Relaxed crystal structures

Al4GeP3 (P-43m), relaxed in r2SCAN:
{"group": "P-43m", "cell": {"a": 5.555}, "sites": [["Ge", "1a", 0, 0, 0], ["P", "3c", 0, 0.5, 0.5], ["Al", "4e", 0.2548, 0.2548, 0.2548]]}

Al4AsP3 (P-43m), relaxed in r2SCAN:
{"group": "P-43m", "cell": {"a": 5.528}, "sites": [["As", "1a", 0, 0, 0], ["P", "3c", 0, 0.5, 0.5], ["Al", "4e", 0.254, 0.254, 0.254]]}

Al3GeSe2 (P3m1), relaxed in r2SCAN:
{"group": "P3m1", "cell": {"a": 3.757, "c": 12.22}, "sites": [["Se", "1c", "2/3", "1/3", 0.142], ["Al", "1b", "1/3", "2/3", 0.2359], ["Al", "1b", "1/3", "2/3", 0.4469], ["Ge", "1c", "2/3", "1/3", 0.5531], ["Al", "1c", "2/3", "1/3", 0.7532], ["Se", "1a", 0, 0, 0.845]]}

Al3GeS2 (P3m1), relaxed in r2SCAN:
{"group": "P3m1", "cell": {"a": 3.618, "c": 11.904}, "sites": [["S", "1c", "2/3", "1/3", 0.1445], ["Al", "1b", "1/3", "2/3", 0.2309], ["Al", "1b", "1/3", "2/3", 0.4475], ["Ge", "1c", "2/3", "1/3", 0.5619], ["Al", "1c", "2/3", "1/3", 0.7664], ["S", "1a", 0, 0, 0.8505]]}

Al3GeSeS (P3m1), relaxed in r2SCAN:
{"group": "P3m1", "cell": {"a": 3.688, "c": 12.067}, "sites": [["S", "1c", "2/3", "1/3", 0.142], ["Al", "1b", "1/3", "2/3", 0.2246], ["Al", "1b", "1/3", "2/3", 0.4383], ["Ge", "1c", "2/3", "1/3", 0.5485], ["Al", "1c", "2/3", "1/3", 0.7508], ["Se", "1a", 0, 0, 0.8465]]}

Al3GeTe2 (P3m1), relaxed in r2SCAN:
{"group": "P3m1", "cell": {"a": 4.128, "c": 11.907}, "sites": [["Te", "1c", "2/3", "1/3", 0.1578], ["Al", "1b", "1/3", "2/3", 0.2619], ["Al", "1b", "1/3", "2/3", 0.483], ["Ge", "1c", "2/3", "1/3", 0.5365], ["Al", "1c", "2/3", "1/3", 0.7433], ["Te", "1a", 0, 0, 0.8472]]}

Al4GeSe2 (R-3m), relaxed in r2SCAN:
{"group": "R-3m", "cell": {"a": 3.841, "c": 40.286}, "sites": [["Ge", "3a", 0, 0, 0], ["Al", "6c", 0, 0, 0.3035], ["Al", "6c", 0, 0, 0.2394], ["Se", "6c", 0, 0, 0.1213]]}

Al2GeSe (R-3m), relaxed in r2SCAN:
{"group": "R-3m", "cell": {"a": 3.78, "c": 47.835}, "sites": [["Ge", "6c", 0, 0, 0.0247], ["Al", "6c", 0, 0, 0.2822], ["Al", "6c", 0, 0, 0.2282], ["Se", "6c", 0, 0, 0.1288]]}

Al4GeSe3 (P-3m1), relaxed in r2SCAN:
{"group": "P-3m1", "cell": {"a": 3.769, "c": 32.969}, "sites": [["Ge", "2c", 0, 0, 0.0358], ["Al", "2d", "1/3", "2/3", 0.0744], ["Al", "2d", "1/3", "2/3", 0.1528], ["Se", "2c", 0, 0, 0.1872], ["Se", "2d", "1/3", "2/3", 0.2974], ["Al", "2d", "2/3", "1/3", 0.3319], ["Al", "2d", "2/3", "1/3", 0.4101], ["Se", "2d", "1/3", "2/3", 0.4446]]}

Al3GeSe2 (P31m), relaxed in r2SCAN:
{"group": "P31m", "cell": {"a": 6.438, "c": 12.262}, "sites": [["Se", "3c", 0.6616, 0, 0.1506], ["Al", "3c", 0.3266, 0, 0.2456], ["Al", "3c", 0.2551, 0, 0.453], ["Ge", "3c", 0.5879, 0, 0.5594], ["Al", "3c", 0.647, 0, 0.7581], ["Se", "1a", 0, 0, 0.8291], ["Se", "2b", "1/3", "2/3", 0.8604]]}

Al5GeP4 (R3m), relaxed in PBEsol:
{"group": "R3m", "cell": {"a": 3.855, "c": 49.037}, "sites": [["Al", "3a", 0, 0, 0], ["Ge", "3a", 0, 0, 0.0508], ["Al", "3a", 0, 0, 0.2041], ["P", "3a", 0, 0, 0.2523], ["Al", "3a", 0, 0, 0.4085], ["P", "3a", 0, 0, 0.4565], ["Al", "3a", 0, 0, 0.602], ["P", "3a", 0, 0, 0.6502], ["Al", "3a", 0, 0, 0.8062], ["P", "3a", 0, 0, 0.8544]]}

Al5GeP4 (I-4), relaxed in PBEsol:
{"group": "I-4", "cell": {"a": 8.705, "c": 5.574}, "sites": [["Ge", "2a", 0, 0, 0], ["P", "8g", 0.1962, 0.3979, -0.0001], ["Al", "2c", 0, 0.5, 0.25], ["Al", "8g", 0.2033, 0.8986, 0.2615]]}

Al5GeP4 (R3m), relaxed in r2SCAN:
{"group": "R3m", "cell": {"a": 3.866, "c": 49.021}, "sites": [["Al", "3a", 0, 0, 0], ["Ge", "3a", 0, 0, 0.0509], ["Al", "3a", 0, 0, 0.204], ["P", "3a", 0, 0, 0.2523], ["Al", "3a", 0, 0, 0.4083], ["P", "3a", 0, 0, 0.4564], ["Al", "3a", 0, 0, 0.6019], ["P", "3a", 0, 0, 0.6502], ["Al", "3a", 0, 0, 0.8061], ["P", "3a", 0, 0, 0.8543]]}

Al2GeTe (P3m1), relaxed in r2SCAN:
{"group": "P3m1", "cell": {"a": 4.079, "c": 15.578}, "sites": [["Te", "1c", "2/3", "1/3", 0.1217], ["Al", "1b", "1/3", "2/3", 0.2029], ["Al", "1b", "1/3", "2/3", 0.3712], ["Ge", "1c", "2/3", "1/3", 0.423], ["Al", "1c", "2/3", "1/3", 0.5836], ["Ge", "1a", 0, 0, 0.6408], ["Al", "1a", 0, 0, 0.7988], ["Te", "1b", "1/3", "2/3", 0.8798]]}

Al5GeP4 (I-4m2), relaxed in PBEsol:
{"group": "I-4m2", "cell": {"a": 3.826, "c": 28.795}, "sites": [["Ge", "2a", 0, 0, 0], ["Al", "4f", 0, 0.5, 0.0574], ["P", "4e", 0, 0, 0.3943], ["Al", "4f", 0, 0.5, 0.846], ["P", "4e", 0, 0, 0.202], ["Al", "2c", 0, 0.5, 0.25]]}

Al4GeP3 (P-4m2), relaxed in PBEsol:
{"group": "P-4m2", "cell": {"a": 3.815, "c": 11.658}, "sites": [["Ge", "1a", 0, 0, 0], ["Al", "2g", 0, 0.5, 0.1419], ["P", "2f", 0.5, 0.5, 0.2614], ["Al", "2g", 0, 0.5, 0.6189], ["P", "1d", 0, 0, 0.5]]}

Al3GeP2 (I-4m2), relaxed in PBEsol:
{"group": "I-4m2", "cell": {"a": 3.795, "c": 17.84}, "sites": [["Ge", "2a", 0, 0, 0], ["Al", "4f", 0, 0.5, 0.093], ["P", "4e", 0, 0, 0.3286], ["Al", "2d", 0, 0.5, 0.75]]}

Al3GeP2 (I-4m2), relaxed in r2SCAN:
{"group": "I-4m2", "cell": {"a": 3.81, "c": 17.807}, "sites": [["Ge", "2a", 0, 0, 0], ["Al", "4f", 0, 0.5, 0.0931], ["P", "4e", 0, 0, 0.3285], ["Al", "2d", 0, 0.5, 0.75]]}

Al5GeSe4 (P-3m1), relaxed in r2SCAN:
{"group": "P-3m1", "cell": {"a": 3.769, "c": 41.472}, "sites": [["Ge", "2c", 0, 0, 0.0285], ["Al", "2d", "1/3", "2/3", 0.0592], ["Al", "2d", "1/3", "2/3", 0.1215], ["Se", "2c", 0, 0, 0.1489], ["Se", "2d", "1/3", "2/3", 0.2365], ["Al", "2d", "2/3", "1/3", 0.2639], ["Al", "2d", "2/3", "1/3", 0.3261], ["Se", "2d", "1/3", "2/3", 0.3535], ["Se", "2d", "2/3", "1/3", 0.4416], ["Al", "2c", 0, 0, 0.469]]}

Al5GeSe4 (P-3m1), relaxed in r2SCAN:
{"group": "P-3m1", "cell": {"a": 3.889, "c": 38.776}, "sites": [["Al", "2d", "2/3", "1/3", 0.0235], ["Ge", "2d", "1/3", "2/3", 0.0438], ["Al", "2d", "1/3", "2/3", 0.1054], ["Se", "2c", 0, 0, 0.1325], ["Se", "2d", "1/3", "2/3", 0.2244], ["Al", "2d", "2/3", "1/3", 0.2524], ["Al", "2d", "2/3", "1/3", 0.3187], ["Se", "2d", "1/3", "2/3", 0.3465], ["Se", "2d", "2/3", "1/3", 0.4392], ["Al", "2c", 0, 0, 0.467]]}

Al5GeSe4 (P31m), relaxed in r2SCAN:
{"group": "P31m", "cell": {"a": 6.47, "c": 20.775}, "sites": [["Se", "3c", 0.6611, 0, 0], ["Al", "3c", 0.3261, 0, 0.0555], ["Al", "3c", 0.2556, 0, 0.178], ["Ge", "3c", 0.588, 0, 0.2401], ["Al", "3c", 0.6472, 0, 0.3574], ["Se", "1a", 0, 0, 0.3989], ["Se", "2b", "1/3", "2/3", 0.4176], ["Se", "3c", 0.3331, 0, 0.5897], ["Al", "3c", 0.6665, 0, 0.6453], ["Al", "3c", 0.6666, 0, 0.7696], ["Se", "3c", 0.3332, 0, 0.8248]]}
